Relaxed structures from a DFT study of interstitial H in amorphous InGaZnO4 (cooled at 3 K/ps)

They can include metastable forms and reference structures, such as a clean host or a free molecule. Learned potentials proposed many of the starting structures, and made any amorphous part.

A periodic cell (24 Ga, 1 H, 24 In, 96 O and 24 Zn atoms, charge -1), relaxed in r2SCAN:
169
Lattice="12.899 0 0 0 12.899 0 0 0 12.899" pbc="T T T"
O 11.243 3.384 0.062
O 7.81 4.485 0.062
O 5.433 6.585 0.195
O 1.71 2.971 0.305
O 5.138 3.789 0.296
O 2.26 7.784 0.53
O 8.016 8.082 0.531
O 10.94 8.557 0.524
Zn 2.037 1.059 0.845
O 0.148 5.281 0.817
O 8.652 10.94 0.751
Ga 9.602 7.331 0.916
Ga 6.272 5.095 0.98
O 6.897 1.634 1.165
Zn 3.501 3.48 1.228
In 4.394 8.323 1.226
Zn 1.429 9.6 1.205
In 8.477 0.192 1.301
Ga 5.18 1.052 1.35
In 9.746 4.277 1.351
Zn 10.371 10.162 1.413
O 5.055 12.096 1.392
In 12.844 3.296 1.487
Ga 11.617 0.175 1.709
In 1.721 6.192 1.798
O 3.223 9.978 1.812
Zn 7.571 9.509 1.886
O 0.333 1.153 2.046
O 3.528 1.623 1.959
O 10.191 1.237 2.151
O 2.83 4.625 2.529
O 9.591 6.322 2.47
O 11.255 11.461 2.506
O 5.885 8.932 2.64
Ga 3.772 11.475 2.586
O 11.376 3.926 2.844
O 6.099 5.398 2.768
O 8.567 3.653 2.905
O 3.344 7.295 2.89
O 9.267 9.393 2.988
O 0.88 9.471 3.059
O 8.069 12.186 3.148
O 0.706 6.712 3.55
O 2.424 12.338 3.509
O 5.567 1.407 3.557
Ga 1.111 0.712 3.738
Zn 10.092 2.401 3.737
Zn 11.942 5.567 3.679
Zn 7.125 2.569 3.783
In 7.947 5.517 3.751
In 4.148 5.595 3.866
Ga 1.966 8.216 3.938
In 9.71 11.247 4.044
Zn 6.378 12.538 4.001
Zn 9.994 7.995 4.052
O 4.843 11.294 4.115
Ga 3.85 1.945 4.224
O 1.943 2.245 4.182
Ga 5.106 9.393 4.231
O 12.665 12.649 4.546
In 0.145 10.507 4.654
O 8.584 1.899 4.943
O 4.151 3.656 4.881
O 3.415 9.021 4.859
O 11.243 6.862 5.019
O 8.44 7.032 5.058
O 11.051 9.899 5.071
O 7.215 4.11 5.174
O 11.317 2.137 5.307
Zn 1.871 3.803 5.394
O 12.872 4.557 5.375
Zn 3.284 11.964 5.43
O 6.349 9.2 5.546
O 2.368 5.753 5.65
O 5.192 6.257 5.581
O 0.98 8.557 5.702
O 3.715 0.92 5.828
O 7.07 12.341 5.795
O 9.986 12.449 5.832
Ga 11.616 0.438 5.907
In 0.349 6.593 5.924
Zn 5.583 4.243 6.032
Zn 6.729 7.389 6.046
Ga 8.441 0.55 6.159
O 1.511 11.188 6.155
Ga 11.62 3.63 6.284
Zn 9.811 6.501 6.372
Zn 8.399 3.407 6.515
O 10.042 4.577 6.565
In 2.615 9.403 6.82
In 6.286 10.789 6.843
Zn 10.977 9.454 6.898
O 4.157 10.932 6.916
O 1.885 2.984 7.239
In 3.702 6.018 7.184
Ga 3.04 1.566 7.423
O 12.485 0.497 7.494
O 7.909 1.638 7.582
O 7.391 6.949 7.805
O 10.261 7.879 7.781
O 5.253 4.649 7.859
O 3.619 7.921 7.865
O 0.024 6.262 7.996
O 11.88 3.423 8.134
O 11.878 10.604 8.067
In 0.811 11.815 8.103
O 7.785 10.134 8.168
Zn 6.207 1.072 8.517
O 4.51 2.026 8.525
O 8.306 4.134 8.483
O 2.582 0.162 8.572
In 0.914 4.396 8.571
O 5.862 12.087 8.586
Zn 10.298 4.604 8.664
O 2.261 10.394 8.835
Ga 3.989 11.408 8.75
Zn 11.716 1.568 8.869
O 2.898 5.06 8.914
In 8.516 8.265 8.897
In 6.714 5.497 9.14
Zn 11.718 7.239 9.201
Ga 4.221 3.73 9.263
Ga 8.528 2.503 9.354
O 5.068 9.805 9.407
O 9.888 1.253 9.579
Ga 4.17 8.223 9.588
Ga 6.74 10.614 9.663
Ga 11.333 10.689 9.815
O 10.697 5.767 10.123
O 7.129 1.635 10.215
O 5.286 6.938 10.272
O 11.348 8.888 10.334
O 0.114 11.566 10.281
O 3.004 2.89 10.538
O 5.63 4.143 10.496
Zn 8.533 0.013 10.644
O 12.439 1.581 10.648
O 0.438 4.295 10.616
O 7.938 6.452 10.612
O 2.664 8.353 10.639
O 7.783 9.171 10.614
O 9.834 11.363 10.561
O 3.867 11.838 10.591
In 3.367 0.911 10.733
O 9.326 3.491 10.858
In 2.014 10.411 11.012
O 7.005 11.646 11.189
Ga 8.997 5.207 11.378
Ga 0.078 0.071 11.511
O 0.11 7.099 11.483
Ga 1.888 3.859 11.595
Zn 4.65 5.455 11.6
In 10.587 1.85 11.673
Ga 1.945 7.114 11.736
In 11.978 5.259 11.843
In 6.665 7.83 11.809
Zn 8.65 10.457 11.826
O 2.748 5.465 11.975
Ga 12.117 8.649 12.001
O 1.819 0.189 12.084
In 6.582 2.511 12.068
O 4.923 0.991 12.259
O 8.825 0.984 12.319
In 5.137 11.433 12.254
O 0.444 9.904 12.485
H 3.003 10.592 12.495
O 5.422 9.378 12.58
O 10.112 5.869 12.748
O 11.66 0.105 12.783

A periodic cell (24 Ga, 1 H, 24 In, 96 O and 24 Zn atoms, charge -1), relaxed in HSE06:
169
Lattice="12.899 0 0 0 12.899 0 0 0 12.899" pbc="T T T"
O 11.235 3.386 0.069
O 7.847 4.529 0.125
O 5.446 6.585 0.202
O 1.719 2.972 0.289
O 5.149 3.814 0.303
O 2.284 7.755 0.539
O 8.029 8.084 0.514
O 10.94 8.563 0.521
O 8.649 10.931 0.744
O 0.177 5.267 0.802
Zn 2.034 1.071 0.858
Ga 9.609 7.33 0.904
O 6.881 1.588 1.049
Ga 6.288 5.107 0.992
Zn 3.499 3.48 1.22
In 4.403 8.311 1.24
Zn 1.443 9.58 1.209
In 8.482 0.189 1.288
Ga 5.171 1.041 1.323
O 5.016 12.095 1.34
In 9.764 4.292 1.38
Zn 10.363 10.169 1.416
In 12.84 3.299 1.461
Ga 11.618 0.185 1.718
In 1.721 6.191 1.811
O 3.24 9.975 1.786
Zn 7.583 9.497 1.882
O 3.543 1.633 1.967
O 0.328 1.178 2.054
O 10.188 1.232 2.163
O 2.864 4.652 2.512
O 9.576 6.346 2.475
O 11.257 11.472 2.507
O 5.888 8.935 2.642
Ga 3.772 11.469 2.57
O 11.392 3.938 2.831
O 6.111 5.405 2.777
O 8.579 3.661 2.925
O 3.351 7.3 2.908
O 9.271 9.406 3.005
O 0.901 9.479 3.071
O 8.091 12.204 3.14
O 5.59 1.418 3.54
O 0.716 6.714 3.549
O 2.422 12.34 3.479
Ga 1.127 0.727 3.733
Zn 10.093 2.393 3.747
Zn 11.965 5.559 3.701
Zn 7.13 2.587 3.837
In 7.943 5.507 3.763
In 4.157 5.598 3.866
Ga 1.976 8.219 3.95
Zn 9.965 7.953 4.018
In 9.728 11.257 4.036
Zn 6.396 12.547 3.995
O 4.853 11.303 4.088
Ga 3.864 1.956 4.207
O 1.957 2.257 4.169
Ga 5.113 9.404 4.23
In 0.16 10.522 4.646
O 12.691 12.666 4.553
O 4.175 3.661 4.867
O 3.421 9.05 4.854
O 8.59 1.913 4.977
O 11.25 6.872 5.018
O 8.433 7.013 5.063
O 11.084 9.948 5.074
O 7.219 4.123 5.205
O 11.316 2.15 5.326
Zn 1.86 3.796 5.404
O 12.859 4.564 5.39
Zn 3.285 11.962 5.413
O 5.176 6.269 5.581
O 6.336 9.21 5.56
O 2.365 5.741 5.66
O 1.007 8.542 5.705
O 3.696 0.922 5.802
O 7.077 12.344 5.794
O 9.99 12.466 5.814
Ga 11.624 0.447 5.903
In 0.359 6.594 5.93
Zn 5.574 4.266 6.045
Zn 6.723 7.394 6.054
Ga 8.446 0.551 6.171
O 1.512 11.179 6.152
Ga 11.61 3.64 6.308
Zn 9.828 6.507 6.37
Zn 8.402 3.409 6.545
O 10.043 4.588 6.606
In 2.625 9.409 6.814
In 6.273 10.81 6.834
Zn 10.993 9.474 6.888
O 4.154 10.939 6.915
O 1.865 2.972 7.239
In 3.691 6.032 7.183
Ga 3.041 1.57 7.405
O 12.472 0.477 7.5
O 7.914 1.623 7.601
O 7.38 6.963 7.827
O 10.248 7.908 7.776
O 5.252 4.698 7.872
O 3.604 7.925 7.869
O 0.03 6.257 7.984
O 11.88 3.418 8.146
O 11.898 10.598 8.077
In 0.812 11.812 8.094
O 7.754 10.156 8.162
O 4.527 2.068 8.445
Zn 6.199 1.075 8.521
O 8.29 4.119 8.509
O 2.587 0.169 8.561
In 0.904 4.395 8.57
O 5.845 12.088 8.582
Zn 10.287 4.587 8.716
Ga 3.978 11.419 8.748
O 2.257 10.403 8.829
Zn 11.717 1.562 8.876
O 2.883 5.046 8.885
In 8.5 8.308 8.854
Ga 4.208 3.732 9.236
In 6.719 5.501 9.153
Zn 11.711 7.234 9.194
Ga 8.52 2.495 9.385
O 5.044 9.811 9.419
O 9.884 1.26 9.59
Ga 4.161 8.221 9.59
Ga 6.714 10.614 9.659
Ga 11.349 10.673 9.819
O 10.722 5.78 10.129
O 7.122 1.628 10.236
O 5.282 6.943 10.274
O 11.39 8.884 10.339
O 0.121 11.557 10.29
O 2.985 2.869 10.497
O 5.604 4.128 10.493
O 9.823 11.317 10.53
O 0.437 4.287 10.613
O 2.65 8.339 10.633
O 7.768 9.148 10.588
O 3.862 11.854 10.585
In 3.295 0.895 10.746
O 12.432 1.557 10.659
O 7.907 6.399 10.658
Zn 8.557 12.889 10.652
O 9.346 3.499 10.865
In 2.001 10.384 10.995
O 6.976 11.625 11.191
Ga 0.071 0.051 11.524
Ga 8.95 5.174 11.46
O 0.119 7.087 11.518
Ga 1.894 3.853 11.574
Zn 4.656 5.474 11.601
In 10.598 1.854 11.679
Ga 1.948 7.104 11.746
In 11.978 5.258 11.832
In 6.67 7.819 11.806
Zn 8.63 10.444 11.814
O 2.754 5.455 11.938
In 6.422 2.503 12.009
Ga 12.129 8.636 12.01
O 1.803 0.178 12.107
O 4.826 1.045 12.249
In 5.097 11.371 12.235
O 8.919 0.896 12.32
H 3.029 10.569 12.449
O 0.469 9.878 12.483
O 5.42 9.345 12.582
O 11.684 0.093 12.805
O 10.132 5.864 12.761

A periodic cell (24 Ga, 1 H, 24 In, 96 O and 24 Zn atoms, charge -1), relaxed in r2SCAN:
169
Lattice="12.899 0 0 0 12.899 0 0 0 12.899" pbc="T T T"
O 11.28 3.372 0.036
O 4.938 3.972 0.205
O 5.425 6.653 0.179
O 1.838 2.83 0.257
O 7.865 4.631 0.335
O 2.235 7.821 0.473
O 8.036 8.149 0.54
O 11.007 8.549 0.515
O 0.232 5.238 0.743
O 8.724 10.922 0.773
Zn 2.5 0.933 0.902
Ga 9.611 7.359 0.871
Ga 6.188 5.137 0.97
O 3.34 10.339 1.122
In 4.388 8.385 1.155
Zn 1.491 9.664 1.154
Zn 3.417 3.636 1.292
In 8.48 0.039 1.446
In 0.063 3.256 1.442
In 9.885 4.415 1.395
Zn 10.422 10.131 1.421
O 7.084 1.649 1.515
Ga 11.631 0.125 1.71
Ga 5.34 1.045 1.684
O 5.405 12.065 1.725
In 1.666 6.291 1.777
O 0.185 1.236 2.033
Zn 7.573 9.551 1.963
O 10.156 1.07 2.231
O 3.785 1.95 2.183
O 9.628 6.375 2.447
O 11.368 11.377 2.527
Ga 3.776 11.474 2.483
O 2.668 4.717 2.607
O 5.808 9.034 2.639
O 2.345 12.608 2.659
O 11.488 3.958 2.801
O 6.037 5.374 2.766
O 3.353 7.381 2.807
O 8.715 3.669 2.93
O 9.317 9.323 2.963
O 1.295 9.644 3.058
O 8.019 11.917 3.245
O 0.634 6.865 3.488
Ga 1.117 0.766 3.597
O 5.64 1.303 3.724
Zn 10.161 2.395 3.682
Zn 7.237 2.454 3.674
In 7.902 5.447 3.731
Zn 12.004 5.557 3.712
In 4.119 5.647 3.833
Zn 9.983 7.863 3.971
Ga 2.002 8.169 4.004
Zn 6.3 12.368 4.046
Ga 3.841 2.01 4.142
O 1.884 2.301 4.102
In 9.767 11.148 4.06
O 4.558 11.219 4.16
Ga 5.079 9.353 4.293
In 0.172 10.517 4.546
O 12.76 12.653 4.507
O 8.65 1.813 4.872
O 4.086 3.706 4.877
O 8.416 6.979 5.009
O 3.482 8.786 4.989
O 11.143 9.858 5.04
O 7.202 4.011 5.126
O 11.228 6.834 5.051
O 11.376 2.131 5.231
Zn 1.899 3.826 5.351
O 0.002 4.596 5.378
O 5.23 6.296 5.489
O 2.349 5.858 5.57
O 6.382 9.266 5.562
Zn 3.333 11.961 5.597
O 3.572 0.922 5.678
O 0.947 8.581 5.69
Ga 11.64 0.43 5.83
O 10.015 12.408 5.795
O 6.959 12.365 5.886
Zn 5.577 4.209 5.985
In 0.315 6.628 5.967
Zn 6.742 7.42 6.01
O 1.552 11.172 6.039
Ga 8.44 0.487 6.094
Ga 11.649 3.608 6.223
Zn 8.437 3.322 6.421
Zn 9.752 6.492 6.376
O 10.041 4.54 6.492
In 2.601 9.394 6.839
Zn 11.056 9.386 6.853
In 6.209 10.796 6.961
O 4.134 10.896 7.024
In 3.732 6.103 7.074
O 1.841 2.96 7.186
Ga 3.028 1.553 7.351
O 12.448 0.497 7.452
O 8.001 1.645 7.511
O 5.295 4.813 7.763
O 7.458 7.003 7.767
O 10.247 7.88 7.786
O 3.612 7.932 7.907
O 12.872 6.259 8.015
O 11.839 10.606 8.034
In 0.784 11.824 7.99
O 4.606 2.206 8.109
O 11.903 3.41 8.075
O 2.601 0.051 8.34
O 7.723 10.265 8.27
Zn 6.178 1.094 8.39
O 8.366 4.143 8.533
In 0.915 4.382 8.515
Zn 10.328 4.579 8.524
O 2.125 10.34 8.742
O 5.704 12.161 8.728
O 2.872 5.073 8.764
Zn 11.81 1.581 8.883
In 8.491 8.384 8.876
Ga 3.856 11.534 8.894
Ga 4.2 3.777 9.044
In 6.751 5.548 9.104
Zn 11.68 7.241 9.208
Ga 8.515 2.469 9.303
O 5.006 9.871 9.44
O 9.99 1.403 9.643
Ga 4.2 8.258 9.603
Ga 6.633 10.694 9.782
Ga 11.261 10.721 9.771
O 7.176 1.467 10.079
O 10.735 5.614 10.092
O 0.044 11.554 10.244
O 5.544 4.238 10.327
O 5.345 6.997 10.264
O 11.309 8.907 10.321
O 3.281 2.806 10.528
O 9.769 11.416 10.535
O 0.541 4.178 10.577
O 7.989 6.487 10.597
O 7.767 9.223 10.63
Zn 8.443 0.017 10.652
O 12.537 1.525 10.677
O 2.693 8.352 10.673
In 1.827 10.281 10.823
O 3.472 11.586 10.859
O 9.078 3.451 11.103
Ga 9.167 5.287 11.239
O 6.897 11.682 11.334
O 0.097 7.078 11.386
In 5.049 2.305 11.533
Ga 2.027 3.701 11.515
Zn 4.633 5.533 11.534
Ga 0.08 12.89 11.544
In 10.672 1.788 11.689
Ga 1.931 7.065 11.699
H 2.466 12.58 11.711
In 12.088 5.17 11.806
In 6.7 7.854 11.818
Zn 8.601 10.5 11.845
O 2.727 5.433 11.88
Ga 12.118 8.62 11.961
O 8.883 0.932 12.415
In 7.54 2.604 12.44
O 0.507 9.86 12.407
In 4.978 11.46 12.448
O 1.717 12.744 12.357
O 5.426 9.402 12.528
O 10.2 5.919 12.687
O 11.616 0.024 12.771
O 4.424 0.694 12.819

A periodic cell (24 Ga, 1 H, 24 In, 96 O and 24 Zn atoms, charge -1), relaxed in HSE06:
169
Lattice="12.899 0 0 0 12.899 0 0 0 12.899" pbc="T T T"
O 11.269 3.385 0.023
O 4.893 4.019 0.228
O 5.449 6.667 0.192
O 1.828 2.836 0.264
O 7.857 4.602 0.355
O 2.243 7.809 0.489
O 8.051 8.185 0.502
O 10.996 8.556 0.5
O 0.253 5.229 0.734
Ga 9.603 7.362 0.843
O 8.72 10.941 0.763
Zn 2.52 0.931 0.886
Ga 6.186 5.132 0.973
In 4.404 8.386 1.172
Zn 1.505 9.659 1.16
O 3.349 10.32 1.155
Zn 3.395 3.623 1.325
In 8.494 0.047 1.442
In 0.035 3.254 1.41
In 9.865 4.422 1.388
Zn 10.406 10.135 1.416
O 7.093 1.629 1.525
Ga 11.625 0.143 1.696
Ga 5.349 1.033 1.687
O 5.406 12.057 1.721
In 1.674 6.285 1.782
O 0.167 1.257 2.045
Zn 7.581 9.554 1.959
O 10.155 1.089 2.212
O 3.802 1.945 2.195
O 9.592 6.388 2.42
O 11.344 11.402 2.505
Ga 3.784 11.483 2.486
O 2.679 4.738 2.626
O 5.817 9.034 2.65
O 2.349 12.611 2.645
O 11.485 3.978 2.769
O 6.037 5.383 2.768
O 3.362 7.385 2.816
O 8.725 3.687 2.938
O 9.322 9.336 2.972
O 1.262 9.635 3.065
O 8.047 11.932 3.243
O 0.655 6.859 3.486
Ga 1.124 0.767 3.58
O 5.644 1.296 3.729
Zn 7.247 2.445 3.66
Zn 10.167 2.399 3.674
In 7.886 5.435 3.731
Zn 12.027 5.551 3.711
In 4.123 5.652 3.839
Zn 9.956 7.832 3.939
Ga 2.002 8.175 3.999
In 9.787 11.158 4.048
Zn 6.32 12.368 4.042
O 1.902 2.28 4.12
Ga 3.853 2.004 4.154
O 4.564 11.223 4.158
Ga 5.077 9.36 4.295
O 12.782 12.649 4.506
In 0.186 10.515 4.566
O 8.655 1.812 4.856
O 4.092 3.706 4.873
O 11.239 6.843 5.033
O 8.411 6.954 5.006
O 3.475 8.805 4.98
O 7.201 4.009 5.127
O 11.16 9.898 5.051
O 11.376 2.138 5.239
Zn 1.905 3.814 5.363
O 0 4.599 5.372
O 5.214 6.295 5.495
O 2.345 5.844 5.604
O 6.365 9.262 5.574
Zn 3.341 11.96 5.612
O 3.585 0.921 5.695
O 0.961 8.566 5.695
Ga 11.655 0.434 5.819
O 10.028 12.422 5.773
O 6.985 12.346 5.88
Zn 5.575 4.214 5.984
In 0.327 6.622 5.965
Zn 6.737 7.414 6.009
O 1.556 11.159 6.047
Ga 8.45 0.489 6.076
Ga 11.657 3.614 6.227
Zn 8.449 3.321 6.405
Zn 9.779 6.492 6.352
O 10.052 4.542 6.505
In 2.607 9.384 6.837
Zn 11.04 9.413 6.859
In 6.203 10.804 6.95
O 4.135 10.879 7.026
In 3.732 6.092 7.089
O 1.837 2.954 7.203
O 12.456 0.482 7.442
Ga 3.029 1.553 7.362
O 8.018 1.65 7.481
O 5.291 4.809 7.766
O 7.419 7.004 7.784
O 10.218 7.898 7.781
O 3.583 7.916 7.915
O 12.865 6.256 8.005
O 11.839 10.614 8.046
In 0.786 11.815 7.983
O 4.596 2.2 8.136
O 11.923 3.418 8.07
O 2.597 0.037 8.331
O 7.695 10.262 8.264
Zn 6.171 1.086 8.405
O 8.374 4.135 8.55
In 0.918 4.392 8.524
Zn 10.333 4.556 8.538
O 2.116 10.339 8.737
O 5.689 12.147 8.717
O 2.872 5.054 8.762
In 8.453 8.39 8.846
Zn 11.843 1.585 8.873
Ga 3.847 11.523 8.894
Ga 4.205 3.774 9.065
In 6.746 5.537 9.113
Zn 11.663 7.241 9.197
Ga 8.529 2.443 9.274
O 4.982 9.867 9.444
O 10.029 1.432 9.627
Ga 4.179 8.256 9.606
Ga 6.608 10.685 9.773
Ga 11.267 10.721 9.781
O 7.228 1.415 10.032
O 10.736 5.612 10.098
O 5.533 4.27 10.326
O 5.333 7.018 10.276
O 11.338 8.91 10.32
O 0.042 11.557 10.254
O 9.763 11.394 10.535
O 3.298 2.822 10.569
O 0.544 4.19 10.583
O 7.967 6.459 10.613
O 7.751 9.204 10.605
O 12.539 1.534 10.678
O 2.67 8.355 10.672
Zn 8.45 12.898 10.665
In 1.819 10.281 10.812
O 3.461 11.571 10.865
O 9.079 3.444 11.11
Ga 9.165 5.273 11.231
O 6.879 11.657 11.327
O 0.093 7.075 11.413
Ga 0.082 0.006 11.537
Ga 2.029 3.721 11.527
Zn 4.629 5.549 11.548
In 5.042 2.338 11.603
In 10.669 1.805 11.67
Ga 1.923 7.078 11.714
H 2.46 12.568 11.71
In 12.089 5.176 11.81
In 6.688 7.859 11.811
Zn 8.577 10.479 11.839
O 2.719 5.451 11.868
Ga 12.124 8.623 11.963
O 1.714 12.749 12.346
O 8.896 0.939 12.411
In 7.531 2.585 12.412
O 0.525 9.845 12.402
In 4.974 11.456 12.445
O 5.419 9.405 12.54
O 10.189 5.912 12.683
O 11.624 0.054 12.763
O 4.407 0.675 12.837

A periodic cell (24 Ga, 24 In, 96 O and 24 Zn atoms), relaxed in r2SCAN:
168
Lattice="12.899 0 0 0 12.899 0 0 0 12.899" pbc="T T T"
O 1.903 2.767 0.097
O 11.3 3.34 0.088
O 5.392 6.534 0.114
Zn 2.635 0.901 0.175
O 5.257 3.575 0.154
O 7.912 4.573 0.347
O 2.274 7.784 0.488
O 8.052 8.137 0.457
O 10.98 8.533 0.513
O 0.332 5.096 0.719
O 8.637 10.882 0.814
Ga 6.191 5.053 0.903
Ga 9.607 7.328 0.864
Zn 3.547 3.395 1.143
In 4.346 8.382 1.164
Zn 1.426 9.621 1.18
O 3.267 10.296 1.235
O 7.041 1.574 1.386
In 0.121 3.152 1.443
Zn 10.386 10.105 1.427
In 9.939 4.377 1.467
In 8.464 12.891 1.504
Ga 5.296 1.053 1.592
O 5.262 12.087 1.562
In 1.728 6.21 1.743
Ga 11.6 0.108 1.758
Zn 7.538 9.444 1.937
O 0.22 1.139 2.029
O 3.595 1.64 2.056
O 10.121 1.051 2.303
O 2.96 4.685 2.325
O 9.581 6.346 2.442
O 11.301 11.357 2.545
Ga 3.739 11.487 2.521
O 5.811 8.92 2.642
O 6.079 5.302 2.704
O 11.534 3.895 2.819
O 3.334 7.361 2.839
O 8.699 3.618 2.975
O 9.265 9.308 2.974
O 1.109 9.502 3.045
O 7.982 12.022 3.377
O 0.676 6.719 3.459
O 2.349 12.289 3.451
Ga 1.094 0.743 3.628
O 5.604 1.385 3.618
In 7.908 5.448 3.722
Zn 12.047 5.486 3.732
In 4.173 5.623 3.746
Zn 10.088 2.342 3.767
Zn 7.177 2.519 3.814
O 1.837 2.343 4.033
Zn 9.996 7.868 3.974
Ga 1.962 8.127 4.012
Ga 3.766 1.991 4.081
In 9.725 11.126 4.083
O 4.723 11.227 4.11
Zn 6.266 12.476 4.167
Ga 5.077 9.354 4.277
In 0.161 10.568 4.508
O 12.643 12.691 4.515
O 4.069 3.7 4.794
O 8.559 1.856 5.049
O 11.222 6.799 5.02
O 8.411 6.978 5.003
O 3.426 8.903 4.95
O 11.128 9.856 5.017
O 7.173 4.072 5.185
O 11.273 2.114 5.31
Zn 1.86 3.827 5.35
O 5.196 6.339 5.436
Zn 3.176 11.987 5.394
O 12.846 4.556 5.461
O 2.312 5.832 5.52
O 6.369 9.267 5.574
O 3.586 0.955 5.664
O 0.933 8.541 5.69
Ga 11.565 0.404 5.884
O 9.921 12.378 5.857
Zn 5.493 4.249 5.956
In 0.286 6.607 5.985
Zn 6.74 7.408 5.986
O 1.414 11.189 6.104
O 6.737 12.587 6.095
Ga 8.399 0.476 6.216
Ga 11.564 3.592 6.292
Zn 9.757 6.492 6.365
Zn 8.347 3.36 6.547
O 9.973 4.552 6.577
Zn 11.102 9.383 6.822
In 2.535 9.487 6.837
O 4.038 11.044 6.936
In 3.676 6.203 7.005
In 6.086 10.755 6.978
O 1.766 2.948 7.153
Ga 2.958 1.557 7.316
O 12.325 0.452 7.523
O 7.876 1.61 7.691
O 5.241 4.901 7.726
O 10.224 7.902 7.743
Zn 5.998 0.967 7.783
O 7.449 7.035 7.766
O 3.448 7.978 7.91
O 4.567 2.246 8.032
O 12.761 6.202 8.005
O 11.783 3.332 8.144
O 11.844 10.542 8.066
In 0.738 11.831 8.077
O 7.777 10.444 8.195
O 2.538 0.125 8.377
In 0.822 4.345 8.484
O 8.263 4.084 8.598
Zn 10.241 4.544 8.599
O 2.769 5.118 8.649
In 8.466 8.532 8.725
O 2.172 10.431 8.832
Ga 3.815 11.613 8.844
O 5.659 12.252 8.752
Zn 11.64 1.503 8.945
Ga 4.099 3.854 8.904
In 6.712 5.587 9.088
O 5.177 9.808 9.114
Zn 11.61 7.207 9.193
Ga 8.307 2.431 9.458
Ga 4.15 8.374 9.557
O 9.744 1.255 9.749
Ga 6.651 10.766 9.716
Ga 11.298 10.61 9.808
O 10.675 5.607 10.131
O 5.287 7.056 10.183
O 3.151 2.838 10.342
O 5.411 4.252 10.273
O 11.299 8.801 10.334
O 12.895 11.535 10.266
O 0.466 4.152 10.542
O 7.721 9.188 10.542
O 6.943 1.841 10.632
O 9.824 11.237 10.65
O 12.434 1.448 10.698
O 7.849 6.336 10.713
O 2.752 8.511 10.757
O 3.758 11.483 10.778
Zn 8.631 12.787 10.782
In 1.913 10.555 11.014
O 9.132 3.417 11.139
In 4.972 2.292 11.16
Ga 9.146 5.258 11.305
O 6.998 11.689 11.28
Ga 1.996 3.768 11.427
Zn 4.585 5.633 11.395
O 0.127 7.031 11.448
Ga 0.025 12.827 11.623
Ga 1.963 7.157 11.672
In 10.657 1.78 11.758
In 12.088 5.151 11.832
O 2.725 5.467 11.793
In 6.661 7.825 11.769
Zn 8.58 10.329 11.887
Ga 12.128 8.576 11.968
O 0.501 9.798 12.418
In 5.082 11.466 12.382
O 1.615 12.41 12.369
O 8.895 0.891 12.49
In 7.63 2.598 12.545
O 4.598 0.821 12.566
O 5.454 9.381 12.565
O 10.22 5.873 12.732
O 11.528 0.018 12.825
